Relaxed surfaces of GeMg11Cd6Zn12Se30 (P1)

Miller indices refer to the conventional cell with roughly a = 8.2 Å, b = 13.7 Å, c = 17.6 Å, alpha = 129.8°, beta = 90.0°, gamma = 98.7°. A slab's termination, or an adsorbate's site, needn't be the most stable one. Unless it was free, the lattice is the bulk crystal's, which may come from another functional.

A (1-33) slab (18 Cd, 3 Ge, 33 Mg, 90 Se and 36 Zn atoms), relaxed in r2SCAN with the first 60 atoms held:
180
Lattice="13.8386 0 0 1.3541 26.5009 0 0 0 25.0235" pbc="T T F"
Se 7.116 4.902 11.391
Mg 4.579 5.38 11.443
Se 0.722 8.453 11.373
Se 8.308 12.018 11.448
Zn 5.881 12.437 11.435
Se 12.17 13.735 11.394
Mg 9.632 14.213 11.447
Mg 13.405 15.978 11.436
Se 5.756 17.263 11.353
Se 3.65 22.537 11.398
Se 10.876 26.106 11.362
Zn 7.121 0.088 11.471
Se 13.499 1.426 11.514
Cd 10.888 1.863 11.472
Se 3.233 3.196 11.466
Zn 0.804 3.628 11.497
Mg 8.342 7.156 11.463
Zn 12.143 8.912 11.451
Se 4.711 10.25 11.505
Cd 2.099 10.708 11.5
Zn 3.353 17.755 11.463
Se 9.721 19.08 11.492
Cd 7.113 19.529 11.466
Se 13.271 20.797 11.457
Zn 10.856 21.278 11.456
Ge 14.763 23.029 11.455
Mg 4.7 24.847 11.453
Se 10.887 6.776 11.58
Se 2.112 15.608 11.577
Se 7.236 24.453 11.569
Se 5.191 13.725 13.399
Se 10.225 22.576 13.442
Se 6.501 1.381 13.48
Mg 3.961 1.859 13.533
Mg 7.741 3.624 13.525
Se 13.937 4.921 13.463
Zn 11.524 5.397 13.542
Se 7.66 8.509 13.55
Zn 5.229 8.934 13.544
Se 11.547 10.205 13.461
Mg 9.009 10.69 13.527
Mg 12.781 12.449 13.524
Zn 2.793 14.216 13.516
Se 12.68 17.371 13.487
Zn 10.249 17.775 13.527
Se 2.775 19.056 13.481
Mg 14.076 19.528 13.539
Zn 7.816 23.063 13.54
Se 3.967 26.177 13.541
Zn 0.187 0.131 13.563
Se 10.287 3.248 13.645
Se 4.09 6.729 13.579
Cd 1.478 7.177 13.564
Se 9.136 15.563 13.583
Cd 6.521 16.003 13.551
Mg 4.064 21.277 13.565
Cd 11.577 24.839 13.567
Se 1.493 12.103 13.665
Se 6.601 20.905 13.67
Se 14.194 24.452 13.667
Se 1.996 15.469 7.047
Se 7.094 24.328 7.039
Ge 0.643 3.893 7.123
Se 10.724 6.601 7.056
Se 8.384 11.912 7.123
Se 13.478 20.777 7.133
Se 3.077 3.15 7.216
Se 0.94 8.306 7.246
Se 4.463 10.19 7.208
Se 6.026 17.154 7.226
Se 9.595 19.018 7.183
Se 11.124 26.081 7.219
Se 13.351 1.601 7.281
Se 7.087 4.826 7.265
Se 12.227 13.663 7.261
Se 3.482 22.513 7.259
Mg 4.613 5.083 7.705
Mg 5.964 12.14 7.683
Mg 9.763 13.899 7.718
Mg 11.057 20.99 7.693
Mg 14.857 22.767 7.711
Zn 11.022 1.529 7.835
Zn 8.467 6.702 7.809
Cd 12.259 8.555 7.756
Zn 13.577 15.552 7.793
Cd 3.514 17.425 7.778
Zn 7.309 19.081 7.814
Zn 4.84 24.394 7.792
Cd 8.602 26.3 7.765
Zn 2.178 10.254 7.86
Se 6.447 20.803 9.247
Mg 0.182 0.203 9.301
Mg 3.812 1.882 9.308
Se 10.08 3.172 9.313
Zn 7.638 3.626 9.315
Cd 11.466 5.443 9.316
Se 7.709 8.425 9.319
Mg 5.166 8.928 9.304
Mg 8.952 10.687 9.278
Se 1.323 11.978 9.307
Zn 12.733 12.459 9.318
Cd 2.671 14.273 9.305
Zn 6.462 15.997 9.327
Se 12.793 17.262 9.298
Mg 10.25 17.763 9.3
Mg 14.021 19.53 9.278
Zn 4.027 21.288 9.29
Cd 7.762 23.12 9.293
Se 13.992 24.524 9.314
Zn 11.541 24.878 9.302
Se 4.036 26.085 9.311
Se 3.823 6.75 9.425
Zn 1.365 7.147 9.352
Se 8.912 15.578 9.41
Se 10.38 22.674 9.448
Se 6.388 1.497 9.533
Se 14.083 4.921 9.465
Se 11.494 10.313 9.514
Se 5.289 13.81 9.45
Se 2.729 19.178 9.531
Se 13.293 1.451 15.513
Se 10.902 6.704 15.529
Se 4.499 10.267 15.488
Se 2.293 15.519 15.531
Se 9.595 19.103 15.496
Se 7.2 24.377 15.528
Se 3.452 3.249 15.623
Se 7.053 4.993 15.619
Se 8.499 12.065 15.621
Se 12.054 13.757 15.636
Se 13.583 20.933 15.621
Se 3.346 22.668 15.637
Mg 7.094 0.112 15.677
Zn 10.878 1.951 15.711
Cd 0.838 3.702 15.743
Zn 4.61 5.453 15.679
Mg 8.374 7.204 15.673
Se 0.875 8.607 15.713
Mg 12.149 8.938 15.657
Zn 2.093 10.78 15.714
Cd 5.888 12.519 15.695
Zn 9.634 14.28 15.685
Se 5.976 17.436 15.717
Mg 3.42 17.8 15.674
Zn 7.194 19.608 15.728
Cd 10.964 21.363 15.721
Zn 14.744 23.126 15.735
Mg 4.673 24.879 15.672
Se 11.01 26.276 15.723
Ge 13.46 16.065 15.752
Zn 4.181 1.559 17.17
Zn 1.67 6.864 17.172
Cd 5.421 8.569 17.221
Zn 9.238 10.378 17.168
Zn 6.745 15.679 17.176
Zn 14.303 19.294 17.224
Zn 11.808 24.531 17.18
Cd 1.712 26.237 17.239
Mg 7.9 3.292 17.288
Mg 11.723 5.084 17.268
Mg 12.956 12.082 17.304
Mg 3.005 13.875 17.286
Cd 10.468 17.433 17.276
Mg 4.203 20.969 17.308
Mg 8.019 22.75 17.262
Se 6.447 1.329 17.824
Se 10.346 3.07 17.804
Se 3.953 6.523 17.765
Se 7.921 8.507 17.83
Se 11.502 10.121 17.826
Se 1.569 11.898 17.811
Se 9.031 15.358 17.778
Se 2.741 19.006 17.821
Se 6.65 20.735 17.815
Se 14.083 24.199 17.816
Se 4.221 26.184 17.827
Se 0.301 5.067 17.92
Se 5.422 13.845 17.919
Se 10.437 22.724 17.904
Se 12.934 17.512 18.011
